Relaxed structures from a DFT study of F at the Σ5 (310)[001] symmetric tilt grain boundary in bcc Mo

They can include metastable forms and reference structures, such as a clean host or a free molecule. Learned potentials proposed many of the starting structures, and made any amorphous part.

A periodic cell (FMo130), relaxed in r2SCAN with the first 15 atoms held:
131
Lattice="7.8769 4.9818 0 -7.8769 4.9818 0 0 0 26.3914" pbc="T T T"
Mo -4.726 4.444 0
Mo -1.575 4.444 0
Mo 1.575 4.444 0
Mo 4.726 4.444 0
Mo 0 9.426 0
Mo -1.998 1.502 1.194
Mo 1.153 1.502 1.194
Mo -3.573 6.484 1.194
Mo -0.422 6.484 1.194
Mo 2.728 6.484 1.194
Mo -1.153 1.502 25.198
Mo 1.998 1.502 25.198
Mo -2.728 6.484 25.198
Mo 0.422 6.484 25.198
Mo 3.573 6.484 25.198
Mo -3.466 3.504 2.103
Mo -0.316 3.503 2.102
Mo 2.834 3.503 2.103
Mo -1.892 8.485 2.103
Mo 1.259 8.486 2.102
Mo -0.338 0.496 3.098
Mo -5.064 5.48 3.098
Mo -1.913 5.478 3.098
Mo 1.237 5.479 3.1
Mo 4.388 5.479 3.097
Mo -1.905 2.51 4.1
Mo 1.246 2.512 4.1
Mo -3.482 7.494 4.103
Mo -0.33 7.492 4.099
Mo 2.821 7.493 4.1
Mo -6.632 4.5 5.08
Mo -3.478 4.498 5.081
Mo -0.328 4.502 5.081
Mo 2.822 4.501 5.08
Mo 5.973 4.5 5.083
Mo -0.335 1.517 6.068
Mo -5.058 6.496 6.07
Mo -1.904 6.498 6.07
Mo 1.244 6.497 6.071
Mo 4.395 6.493 6.067
Mo -5.057 3.516 7.071
Mo -1.904 3.518 7.072
Mo 1.245 3.518 7.074
Mo 4.393 3.515 7.08
Mo -0.334 8.501 7.072
Mo -6.633 5.507 8.053
Mo -3.479 5.508 8.052
Mo -0.332 5.513 8.065
Mo 2.823 5.516 8.065
Mo 5.97 5.505 8.069
Mo -3.469 2.516 9.032
Mo -0.333 2.503 9.045
Mo 2.823 2.525 9.037
Mo -1.905 7.486 9.048
Mo 1.241 7.503 9.046
Mo -5.066 4.505 10.018
Mo 1.23 4.54 10.05
Mo -1.902 4.521 10.056
Mo 4.393 4.533 10.056
Mo -0.344 9.492 10.061
Mo 1.175 1.498 10.97
Mo -3.403 6.438 10.978
Mo 2.837 6.562 11.032
Mo -1.894 1.509 11.063
Mo -0.304 6.5 11.083
Mo -3.52 3.486 11.956
Mo -0.399 3.5 12.006
Mo 2.718 3.786 11.957
Mo -1.99 8.478 11.987
Mo 1.171 8.512 11.99
F 2.811 1.786 12.334
Mo -0.029 0.523 13.205
Mo -1.507 5.521 13.206
Mo 1.579 5.617 13.205
Mo 4.743 5.557 13.194
Mo -4.52 5.242 13.549
Mo -2.706 3.398 14.413
Mo 0.446 3.457 14.399
Mo 3.557 3.518 14.444
Mo -1.167 8.427 14.383
Mo 1.965 8.38 14.439
Mo -1.246 1.444 15.338
Mo -2.835 6.433 15.347
Mo 1.895 1.433 15.375
Mo 0.298 6.433 15.374
Mo 3.477 6.435 15.36
Mo -1.229 4.458 16.326
Mo 1.911 4.465 16.329
Mo 5.056 4.458 16.321
Mo 0.329 9.449 16.338
Mo -4.377 4.434 16.396
Mo 3.482 2.449 17.345
Mo -2.811 2.45 17.343
Mo 0.335 2.462 17.342
Mo -1.253 7.436 17.332
Mo 1.904 7.434 17.354
Mo -5.969 5.451 18.331
Mo -2.815 5.454 18.328
Mo 0.332 5.452 18.336
Mo 3.484 5.454 18.327
Mo 6.634 5.454 18.326
Mo -4.394 3.461 19.331
Mo -1.241 3.468 19.31
Mo 1.908 3.469 19.313
Mo 5.058 3.47 19.311
Mo 0.329 8.45 19.314
Mo 0.328 1.471 20.319
Mo -4.395 6.452 20.321
Mo -1.243 6.454 20.319
Mo 1.906 6.452 20.323
Mo 5.057 6.451 20.32
Mo -5.971 4.465 21.313
Mo -2.818 4.465 21.311
Mo 0.334 4.463 21.313
Mo 3.485 4.465 21.309
Mo 6.634 4.463 21.311
Mo -1.241 2.483 22.288
Mo 1.907 2.483 22.29
Mo -2.82 7.465 22.291
Mo 0.33 7.465 22.288
Mo 3.483 7.465 22.294
Mo 0.338 0.477 23.294
Mo -4.388 5.459 23.294
Mo -1.238 5.459 23.294
Mo 1.912 5.458 23.294
Mo 5.064 5.457 23.294
Mo -2.833 3.49 24.292
Mo 0.318 3.49 24.291
Mo 3.469 3.492 24.289
Mo -1.257 8.473 24.291
Mo 1.894 8.473 24.292

A periodic cell (FMo130), relaxed in r2SCAN with the first 15 atoms held:
131
Lattice="7.8769 4.9818 0 -7.8769 4.9818 0 0 0 26.3914" pbc="T T T"
Mo -4.726 4.444 0
Mo -1.575 4.444 0
Mo 1.575 4.444 0
Mo 4.726 4.444 0
Mo 0 9.426 0
Mo -1.998 1.502 1.194
Mo 1.153 1.502 1.194
Mo -3.573 6.484 1.194
Mo -0.422 6.484 1.194
Mo 2.728 6.484 1.194
Mo -1.153 1.502 25.198
Mo 1.998 1.502 25.198
Mo -2.728 6.484 25.198
Mo 0.422 6.484 25.198
Mo 3.573 6.484 25.198
Mo -3.457 3.504 2.102
Mo -0.306 3.504 2.105
Mo 2.845 3.504 2.102
Mo -1.882 8.485 2.102
Mo 1.269 8.486 2.102
Mo -0.323 0.498 3.102
Mo -5.048 5.48 3.1
Mo -1.897 5.479 3.1
Mo 1.252 5.481 3.1
Mo 4.403 5.48 3.099
Mo -1.882 2.513 4.101
Mo 1.267 2.514 4.1
Mo -3.458 7.494 4.1
Mo -0.308 7.494 4.101
Mo 2.843 7.496 4.102
Mo -6.604 4.502 5.084
Mo -3.451 4.5 5.083
Mo -0.303 4.502 5.086
Mo 2.849 4.501 5.081
Mo 6.001 4.5 5.08
Mo -0.298 1.515 6.073
Mo -5.022 6.493 6.067
Mo -1.871 6.497 6.072
Mo 1.276 6.499 6.072
Mo 4.429 6.497 6.072
Mo -5.021 3.517 7.077
Mo -1.87 3.521 7.076
Mo 1.282 3.519 7.074
Mo 4.438 3.517 7.07
Mo -0.292 8.499 7.073
Mo -6.586 5.516 8.066
Mo -3.433 5.509 8.071
Mo -0.287 5.513 8.077
Mo 2.861 5.511 8.059
Mo 6.019 5.522 8.064
Mo -3.436 2.519 9.05
Mo -0.279 2.527 9.044
Mo 2.875 2.514 9.024
Mo -1.849 7.489 9.045
Mo 1.288 7.506 9.054
Mo -5.002 4.542 10.04
Mo 1.283 4.533 10.045
Mo 4.464 4.539 10.012
Mo -0.285 9.534 10.038
Mo -1.86 4.508 10.072
Mo 1.319 1.536 11.049
Mo 2.872 6.507 11.031
Mo -1.843 1.539 11.074
Mo -3.391 6.485 11.055
Mo -0.272 6.52 11.084
Mo 3.003 3.481 11.793
Mo 1.225 8.582 11.95
Mo -3.556 3.519 11.995
Mo -0.385 3.475 11.97
Mo -1.899 8.534 11.95
Mo 0.012 0.602 13.198
Mo -1.619 5.521 13.181
Mo -4.736 5.579 13.191
Mo 4.75 5.557 13.183
Mo 1.379 5.992 13.15
F 1.812 3.905 13.447
Mo -1.108 8.396 14.339
Mo 3.737 3.395 14.367
Mo -2.836 3.482 14.421
Mo 1.963 8.419 14.366
Mo 0.076 3.436 14.571
Mo -1.339 1.423 15.335
Mo 1.825 1.447 15.343
Mo -2.866 6.429 15.344
Mo 3.411 6.404 15.33
Mo 0.258 6.397 15.412
Mo 5.029 4.438 16.308
Mo -4.452 4.474 16.34
Mo 0.293 9.445 16.32
Mo 1.869 4.445 16.382
Mo -1.331 4.454 16.398
Mo -2.883 2.44 17.337
Mo 3.427 2.465 17.33
Mo -1.289 7.441 17.348
Mo 1.865 7.444 17.329
Mo 0.278 2.446 17.357
Mo 0.292 5.448 18.346
Mo -6.017 5.459 18.321
Mo -2.872 5.457 18.328
Mo 3.439 5.452 18.322
Mo 6.592 5.453 18.321
Mo -4.437 3.465 19.315
Mo -1.286 3.463 19.328
Mo 1.87 3.463 19.32
Mo 5.021 3.471 19.312
Mo 0.297 8.448 19.308
Mo 0.296 1.466 20.32
Mo -4.429 6.451 20.313
Mo -1.277 6.454 20.324
Mo 1.876 6.455 20.318
Mo 5.02 6.452 20.317
Mo -5.996 4.464 21.306
Mo -2.848 4.464 21.312
Mo 0.305 4.461 21.314
Mo 3.457 4.463 21.308
Mo 6.607 4.463 21.31
Mo -1.267 2.482 22.293
Mo 1.886 2.483 22.293
Mo -2.84 7.465 22.29
Mo 0.311 7.465 22.288
Mo 3.459 7.464 22.289
Mo 0.325 0.476 23.292
Mo -4.401 5.46 23.291
Mo -1.25 5.459 23.296
Mo 1.9 5.46 23.294
Mo 5.05 5.458 23.292
Mo -2.841 3.491 24.292
Mo 0.309 3.491 24.294
Mo 3.459 3.492 24.29
Mo -1.267 8.474 24.292
Mo 1.884 8.474 24.292

A periodic cell (FMo129), relaxed in r2SCAN with the first 15 atoms held:
130
Lattice="7.8769 4.9818 0 -7.8769 4.9818 0 0 0 26.3914" pbc="T T T"
Mo -4.726 4.444 0
Mo -1.575 4.444 0
Mo 1.575 4.444 0
Mo 4.726 4.444 0
Mo 0 9.426 0
Mo -1.998 1.502 1.194
Mo 1.153 1.502 1.194
Mo -3.573 6.484 1.194
Mo -0.422 6.484 1.194
Mo 2.728 6.484 1.194
Mo -1.153 1.502 25.198
Mo 1.998 1.502 25.198
Mo -2.728 6.484 25.198
Mo 0.422 6.484 25.198
Mo 3.573 6.484 25.198
Mo -3.474 3.496 2.118
Mo -0.324 3.492 2.113
Mo 2.827 3.494 2.117
Mo -1.899 8.476 2.116
Mo 1.254 8.477 2.111
Mo -0.341 0.483 3.117
Mo -5.069 5.462 3.116
Mo -1.916 5.463 3.113
Mo 1.235 5.464 3.113
Mo 4.385 5.462 3.113
Mo -1.907 2.489 4.122
Mo 1.244 2.49 4.126
Mo -3.484 7.47 4.12
Mo -0.332 7.47 4.125
Mo 2.817 7.471 4.12
Mo -6.635 4.471 5.101
Mo -3.484 4.473 5.113
Mo -0.334 4.468 5.099
Mo 2.818 4.468 5.11
Mo 5.967 4.47 5.108
Mo -0.332 1.473 6.112
Mo -5.061 6.459 6.097
Mo -1.914 6.457 6.092
Mo 1.235 6.455 6.1
Mo 4.39 6.458 6.092
Mo -5.066 3.478 7.102
Mo -1.911 3.478 7.102
Mo 1.243 3.471 7.115
Mo 4.391 3.47 7.106
Mo -0.342 8.454 7.114
Mo -6.631 5.464 8.102
Mo -3.486 5.479 8.125
Mo -0.336 5.455 8.089
Mo 2.821 5.467 8.096
Mo 5.964 5.473 8.099
Mo -3.484 2.468 9.076
Mo -0.354 2.483 9.098
Mo 2.825 2.461 9.108
Mo -1.886 7.451 9.07
Mo 1.249 7.456 9.074
Mo -5.079 4.473 10.097
Mo -1.963 4.463 10.081
Mo 1.233 4.466 10.078
Mo 4.368 4.462 10.071
Mo -0.364 9.451 10.098
Mo -0.271 6.432 11.016
Mo -1.888 1.439 11.094
Mo 1.262 1.474 11.069
Mo 2.828 6.447 11.077
Mo -3.637 3.388 11.986
Mo -0.462 3.506 12.01
Mo 2.68 3.494 12.017
F -3.024 6.406 12.033
Mo -2.08 8.336 12.005
Mo 1.118 8.452 12.009
Mo -4.81 5.616 13.113
Mo -0.019 0.55 13.173
Mo 1.596 5.516 13.21
Mo 4.743 5.466 13.166
Mo -1.463 5.537 13.275
Mo -2.735 3.509 14.374
Mo 0.43 3.458 14.39
Mo 3.553 3.485 14.399
Mo -1.163 8.481 14.353
Mo 2.025 8.519 14.364
Mo -1.253 1.494 15.298
Mo 1.913 1.472 15.281
Mo -2.826 6.489 15.343
Mo 0.318 6.48 15.298
Mo 3.474 6.48 15.283
Mo -4.377 4.508 16.295
Mo -1.231 4.498 16.299
Mo 1.915 4.502 16.308
Mo 5.072 4.513 16.3
Mo 0.344 9.481 16.292
Mo -2.815 2.494 17.3
Mo 0.333 2.493 17.308
Mo 3.487 2.501 17.313
Mo -1.236 7.477 17.302
Mo 1.913 7.477 17.3
Mo -5.966 5.493 18.288
Mo -2.812 5.485 18.301
Mo 0.339 5.492 18.29
Mo 3.487 5.493 18.288
Mo 6.638 5.488 18.288
Mo -4.391 3.498 19.28
Mo -1.242 3.496 19.283
Mo 1.91 3.497 19.287
Mo 5.062 3.499 19.285
Mo 0.336 8.48 19.285
Mo 0.334 1.496 20.294
Mo -4.393 6.479 20.295
Mo -1.241 6.48 20.292
Mo 1.909 6.479 20.294
Mo 5.06 6.48 20.291
Mo -5.967 4.487 21.285
Mo -2.815 4.487 21.29
Mo 0.336 4.488 21.287
Mo 3.486 4.488 21.286
Mo 6.636 4.488 21.286
Mo -1.242 2.502 22.271
Mo 1.909 2.5 22.273
Mo -2.817 7.484 22.272
Mo 0.334 7.483 22.272
Mo 3.484 7.484 22.271
Mo 0.338 0.491 23.278
Mo -4.388 5.473 23.279
Mo -1.238 5.473 23.279
Mo 1.913 5.473 23.278
Mo 5.064 5.474 23.277
Mo -2.831 3.5 24.28
Mo 0.319 3.5 24.278
Mo 3.47 3.5 24.277
Mo -1.257 8.482 24.277
Mo 1.895 8.482 24.276

A periodic cell (FMo130), relaxed in r2SCAN with the first 15 atoms held:
131
Lattice="7.8769 4.9818 0 -7.8769 4.9818 0 0 0 26.3914" pbc="T T T"
Mo -4.726 4.444 0
Mo -1.575 4.444 0
Mo 1.575 4.444 0
Mo 4.726 4.444 0
Mo 0 9.426 0
Mo -1.998 1.502 1.194
Mo 1.153 1.502 1.194
Mo -3.573 6.484 1.194
Mo -0.422 6.484 1.194
Mo 2.728 6.484 1.194
Mo -1.153 1.502 25.198
Mo 1.998 1.502 25.198
Mo -2.728 6.484 25.198
Mo 0.422 6.484 25.198
Mo 3.573 6.484 25.198
Mo -3.472 3.496 2.106
Mo -0.321 3.497 2.107
Mo 2.83 3.497 2.105
Mo -1.897 8.478 2.108
Mo 1.254 8.478 2.106
Mo -0.343 0.485 3.104
Mo -5.069 5.467 3.103
Mo -1.919 5.466 3.103
Mo 1.233 5.468 3.105
Mo 4.383 5.468 3.102
Mo -1.913 2.494 4.107
Mo 1.239 2.496 4.105
Mo -3.488 7.478 4.11
Mo -0.337 7.476 4.105
Mo 2.813 7.477 4.107
Mo -6.641 4.481 5.088
Mo -3.49 4.48 5.088
Mo -0.339 4.481 5.09
Mo 2.812 4.479 5.087
Mo 5.963 4.479 5.089
Mo -0.342 1.491 6.077
Mo -5.068 6.47 6.08
Mo -1.918 6.47 6.078
Mo 1.232 6.473 6.085
Mo 4.384 6.47 6.077
Mo -5.07 3.489 7.088
Mo -1.92 3.489 7.084
Mo 1.232 3.484 7.081
Mo 4.38 3.487 7.094
Mo -0.348 8.475 7.081
Mo -6.646 5.474 8.077
Mo -3.497 5.477 8.078
Mo -0.343 5.48 8.075
Mo 2.807 5.473 8.066
Mo 5.956 5.48 8.073
Mo -3.499 2.478 9.055
Mo -0.347 2.48 9.054
Mo 2.807 2.484 9.057
Mo -1.918 7.465 9.055
Mo 1.237 7.461 9.068
Mo -5.077 4.495 10.069
Mo -1.928 4.487 10.069
Mo 1.208 4.481 10.057
Mo 4.363 4.494 10.087
Mo -0.346 9.466 10.063
Mo -1.895 1.465 11.045
Mo 2.796 6.446 10.986
Mo -0.346 6.464 11.047
Mo 1.244 1.49 11.057
Mo -3.499 6.468 11.062
Mo -0.448 3.444 11.996
Mo -3.521 3.529 11.953
Mo 2.698 3.455 12.006
Mo -1.99 8.454 11.987
Mo 1.12 8.505 11.99
Mo 1.282 5.452 13.066
Mo 0.052 0.587 13.215
Mo -4.726 5.497 13.195
Mo -1.627 5.569 13.174
F 3.152 6.491 13.196
Mo 5.02 5.451 13.323
Mo 3.604 3.449 14.387
Mo -2.697 3.521 14.403
Mo 0.416 3.471 14.406
Mo -1.128 8.424 14.397
Mo 1.945 8.508 14.44
Mo -1.229 1.483 15.345
Mo 1.923 1.487 15.331
Mo 0.321 6.447 15.347
Mo -2.818 6.471 15.337
Mo 3.505 6.446 15.408
Mo -4.378 4.497 16.323
Mo -1.232 4.486 16.328
Mo 1.938 4.495 16.305
Mo 5.091 4.482 16.335
Mo 0.35 9.471 16.322
Mo -2.812 2.48 17.325
Mo 0.342 2.484 17.336
Mo 3.495 2.484 17.335
Mo -1.229 7.463 17.338
Mo 1.924 7.461 17.337
Mo -5.955 5.477 18.316
Mo -2.805 5.475 18.317
Mo 0.346 5.48 18.321
Mo 3.495 5.473 18.327
Mo 6.645 5.481 18.319
Mo -4.383 3.488 19.305
Mo -1.229 3.493 19.31
Mo 1.92 3.487 19.299
Mo 5.068 3.485 19.311
Mo 0.342 8.472 19.308
Mo 0.34 1.489 20.314
Mo -4.386 6.47 20.312
Mo -1.236 6.473 20.314
Mo 1.915 6.47 20.315
Mo 5.067 6.473 20.308
Mo -5.962 4.479 21.305
Mo -2.811 4.481 21.304
Mo 0.34 4.479 21.303
Mo 3.49 4.478 21.305
Mo 6.642 4.48 21.302
Mo -1.237 2.494 22.287
Mo 1.914 2.497 22.282
Mo -2.813 7.478 22.287
Mo 0.339 7.476 22.286
Mo 3.489 7.477 22.285
Mo 0.342 0.485 23.289
Mo -4.384 5.468 23.288
Mo -1.234 5.467 23.288
Mo 1.917 5.468 23.29
Mo 5.068 5.469 23.287
Mo -2.83 3.497 24.287
Mo 0.321 3.496 24.286
Mo 3.472 3.497 24.288
Mo -1.255 8.478 24.287
Mo 1.896 8.479 24.287

A periodic cell (FMo130), relaxed in r2SCAN with the first 15 atoms held:
131
Lattice="7.8769 4.9818 0 -7.8769 4.9818 0 0 0 26.3914" pbc="T T T"
Mo -4.726 4.444 0
Mo -1.575 4.444 0
Mo 1.575 4.444 0
Mo 4.726 4.444 0
Mo 0 9.426 0
Mo -1.998 1.502 1.194
Mo 1.153 1.502 1.194
Mo -3.573 6.484 1.194
Mo -0.422 6.484 1.194
Mo 2.728 6.484 1.194
Mo -1.153 1.502 25.198
Mo 1.998 1.502 25.198
Mo -2.728 6.484 25.198
Mo 0.422 6.484 25.198
Mo 3.573 6.484 25.198
Mo -3.472 3.497 2.109
Mo -0.321 3.497 2.106
Mo 2.829 3.497 2.107
Mo -1.896 8.479 2.107
Mo 1.255 8.479 2.106
Mo -0.342 0.487 3.105
Mo -5.068 5.469 3.102
Mo -1.917 5.468 3.104
Mo 1.233 5.468 3.104
Mo 4.383 5.467 3.103
Mo -1.912 2.495 4.105
Mo 1.239 2.496 4.107
Mo -3.488 7.477 4.107
Mo -0.336 7.479 4.105
Mo 2.814 7.479 4.111
Mo -6.639 4.479 5.088
Mo -3.488 4.48 5.09
Mo -0.338 4.482 5.088
Mo 2.813 4.481 5.088
Mo 5.964 4.482 5.09
Mo -0.342 1.492 6.085
Mo -5.067 6.471 6.077
Mo -1.916 6.474 6.078
Mo 1.235 6.471 6.08
Mo 4.385 6.471 6.078
Mo -5.071 3.488 7.094
Mo -1.921 3.494 7.082
Mo 1.233 3.49 7.088
Mo 4.383 3.49 7.084
Mo -0.342 8.467 7.082
Mo -6.643 5.474 8.066
Mo -3.495 5.481 8.073
Mo -0.342 5.475 8.077
Mo 2.807 5.478 8.078
Mo 5.96 5.481 8.075
Mo -3.491 2.484 9.055
Mo -0.336 2.481 9.067
Mo 2.804 2.48 9.055
Mo -1.92 7.464 9.054
Mo 1.233 7.467 9.058
Mo -5.088 4.495 10.087
Mo -1.919 4.486 10.064
Mo 1.226 4.497 10.069
Mo 4.376 4.489 10.07
Mo -0.365 9.464 10.057
Mo -1.919 1.484 11.047
Mo 1.223 1.465 10.985
Mo -3.468 6.449 11.046
Mo -0.329 6.473 11.058
Mo 2.805 6.469 11.062
Mo -3.565 3.473 11.987
Mo -0.453 3.524 11.991
Mo 2.783 3.53 11.953
Mo -2.021 8.428 11.996
Mo 1.126 8.44 12.006
Mo -0.292 0.472 13.066
F 1.578 1.51 13.196
Mo 1.578 5.498 13.195
Mo -1.522 5.567 13.215
Mo 4.676 5.571 13.174
Mo -4.432 5.452 13.323
Mo -2.703 3.443 14.398
Mo 0.371 3.527 14.44
Mo 3.606 3.522 14.402
Mo 2.029 8.432 14.387
Mo -1.157 8.453 14.406
Mo -1.254 1.466 15.347
Mo -2.804 6.465 15.344
Mo 0.349 6.469 15.331
Mo 3.484 6.472 15.337
Mo 1.931 1.465 15.408
Mo -4.36 4.483 16.336
Mo -1.224 4.49 16.322
Mo 1.925 4.497 16.323
Mo 5.07 4.486 16.327
Mo 0.363 9.478 16.305
Mo -2.803 2.482 17.338
Mo 0.35 2.48 17.337
Mo 3.49 2.481 17.325
Mo -1.233 7.466 17.336
Mo 1.92 7.467 17.335
Mo -5.957 5.473 18.327
Mo -2.807 5.481 18.319
Mo 0.347 5.478 18.316
Mo 3.497 5.476 18.317
Mo 6.648 5.481 18.321
Mo -4.384 3.485 19.311
Mo -1.233 3.491 19.308
Mo 1.919 3.489 19.305
Mo 5.073 3.494 19.31
Mo 0.345 8.47 19.299
Mo 0.34 1.489 20.315
Mo -4.385 6.474 20.308
Mo -1.235 6.471 20.314
Mo 1.916 6.471 20.312
Mo 5.066 6.473 20.314
Mo -5.962 4.479 21.305
Mo -2.81 4.481 21.303
Mo 0.34 4.48 21.305
Mo 3.491 4.482 21.304
Mo 6.642 4.479 21.303
Mo -1.236 2.494 22.285
Mo 1.913 2.496 22.285
Mo -2.812 7.477 22.287
Mo 0.339 7.479 22.282
Mo 3.488 7.478 22.287
Mo 0.342 0.486 23.29
Mo -4.384 5.469 23.288
Mo -1.233 5.467 23.29
Mo 1.918 5.468 23.288
Mo 5.068 5.467 23.288
Mo -2.83 3.496 24.287
Mo 0.321 3.496 24.287
Mo 3.471 3.497 24.287
Mo -1.254 8.478 24.286
Mo 1.896 8.479 24.288

A slab (FMo130), relaxed in r2SCAN with the first 15 atoms held:
131
Lattice="7.8769 4.9818 0 -7.8769 4.9818 0 0 0 37.72" pbc="T T F"
Mo -1.161 1.522 17.173
Mo 1.989 1.522 17.173
Mo -2.737 6.504 17.173
Mo 0.414 6.504 17.173
Mo 3.565 6.504 17.173
Mo -4.721 4.457 18.357
Mo -1.57 4.457 18.357
Mo 1.581 4.457 18.357
Mo 4.732 4.457 18.357
Mo 0.005 9.439 18.357
Mo -1.973 1.498 19.564
Mo 1.178 1.498 19.564
Mo -3.548 6.48 19.564
Mo -0.397 6.48 19.564
Mo 2.754 6.48 19.564
F 1.902 3.697 4.912
Mo 0.418 3.43 6.421
Mo 3.387 3.427 6.42
Mo -2.798 3.405 6.492
Mo -1.278 8.386 6.492
Mo 1.9 8.39 6.505
Mo -1.231 1.592 7.279
Mo 0.314 6.547 7.288
Mo 3.481 6.548 7.289
Mo -2.85 6.572 7.28
Mo 1.898 1.53 7.353
Mo -4.388 4.491 8.242
Mo -1.246 4.502 8.234
Mo 5.039 4.503 8.232
Mo 0.306 9.472 8.242
Mo 1.896 4.51 8.273
Mo -2.825 2.495 9.284
Mo 0.317 2.503 9.282
Mo 3.482 2.503 9.282
Mo -1.254 7.477 9.284
Mo 1.899 7.476 9.291
Mo -5.978 5.488 10.264
Mo -2.827 5.487 10.26
Mo 0.317 5.49 10.265
Mo 3.481 5.49 10.265
Mo 6.625 5.487 10.259
Mo -4.402 3.507 11.269
Mo -1.254 3.508 11.267
Mo 1.901 3.505 11.273
Mo 5.056 3.508 11.267
Mo 0.327 8.489 11.27
Mo 0.32 1.517 12.262
Mo -4.407 6.498 12.261
Mo -1.258 6.497 12.264
Mo 1.895 6.5 12.263
Mo 5.048 6.498 12.264
Mo -5.982 4.505 13.26
Mo -2.83 4.505 13.257
Mo 0.319 4.505 13.258
Mo 3.469 4.505 13.258
Mo 6.62 4.505 13.257
Mo -1.253 2.52 14.248
Mo 1.897 2.519 14.249
Mo -2.829 7.502 14.248
Mo 0.322 7.501 14.249
Mo 3.474 7.501 14.249
Mo 0.328 0.511 15.247
Mo -4.399 5.492 15.248
Mo -1.248 5.493 15.247
Mo 1.903 5.492 15.246
Mo 5.053 5.493 15.247
Mo -2.841 3.52 16.249
Mo 0.31 3.52 16.248
Mo 3.461 3.52 16.248
Mo -1.266 8.502 16.248
Mo 1.885 8.501 16.249
Mo -3.455 3.494 20.467
Mo -0.305 3.494 20.467
Mo 2.846 3.494 20.467
Mo -1.88 8.476 20.467
Mo 1.271 8.476 20.467
Mo -0.319 0.481 21.474
Mo -5.045 5.463 21.474
Mo -1.894 5.463 21.474
Mo 1.257 5.463 21.474
Mo 4.407 5.463 21.474
Mo -1.888 2.495 22.485
Mo 1.263 2.495 22.485
Mo -3.463 7.477 22.485
Mo -0.312 7.477 22.485
Mo 2.838 7.477 22.485
Mo -6.609 4.48 23.461
Mo -3.459 4.48 23.461
Mo -0.308 4.48 23.461
Mo 2.843 4.48 23.461
Mo 5.994 4.48 23.461
Mo -0.309 1.49 24.46
Mo -5.035 6.472 24.46
Mo -1.884 6.472 24.46
Mo 1.267 6.472 24.46
Mo 4.418 6.472 24.46
Mo -5.042 3.488 25.463
Mo -1.891 3.488 25.462
Mo 1.26 3.488 25.462
Mo 4.411 3.488 25.462
Mo -0.316 8.47 25.463
Mo -6.616 5.474 26.452
Mo -3.466 5.474 26.452
Mo -0.315 5.474 26.452
Mo 2.836 5.474 26.452
Mo 5.987 5.474 26.452
Mo -3.461 2.474 27.462
Mo -0.31 2.474 27.462
Mo 2.841 2.474 27.462
Mo -1.885 7.456 27.462
Mo 1.265 7.456 27.462
Mo -5.036 4.469 28.431
Mo -1.885 4.469 28.431
Mo 1.266 4.469 28.431
Mo 4.417 4.469 28.431
Mo -0.309 9.451 28.431
Mo -1.885 1.495 29.476
Mo 1.265 1.495 29.476
Mo -3.461 6.476 29.476
Mo -0.31 6.476 29.476
Mo 2.841 6.476 29.476
Mo -3.466 3.542 30.438
Mo -0.315 3.542 30.438
Mo 2.836 3.542 30.438
Mo -1.891 8.524 30.438
Mo 1.26 8.524 30.438
Mo -0.31 0.398 31.229
Mo -5.037 5.379 31.229
Mo -1.886 5.379 31.229
Mo 1.265 5.379 31.229
Mo 4.416 5.379 31.229
